Relaxed surfaces of C6Te5In4 (P3m1)

Miller indices refer to the conventional cell with roughly a = 4.3 Å, c = 23.5 Å. A slab's termination, or an adsorbate's site, needn't be the most stable one. Unless it was free, the lattice is the bulk crystal's, which may come from another functional.

A (0001) slab (6 C, 4 In and 5 Te atoms), relaxed in r2SCAN+rVV10 with the first 5 atoms held:
15
Lattice="4.2701 0 0 -2.135 3.698 0 0 0 34.2894" pbc="T T F"
In 0 0 13.069
Te 2.135 1.233 14.562
Te 0 0 17.914
In 2.135 1.233 19.311
In 2.135 1.233 22.087
Te 0 0 7.164
In 0 2.465 8.548
Te 0 2.465 11.265
Te 0 0 23.493
C 1.423 0 27.129
C 2.847 0 27.129
C -0.712 1.233 27.129
C 0.712 1.233 27.129
C -1.423 2.465 27.129
C 1.423 2.465 27.129
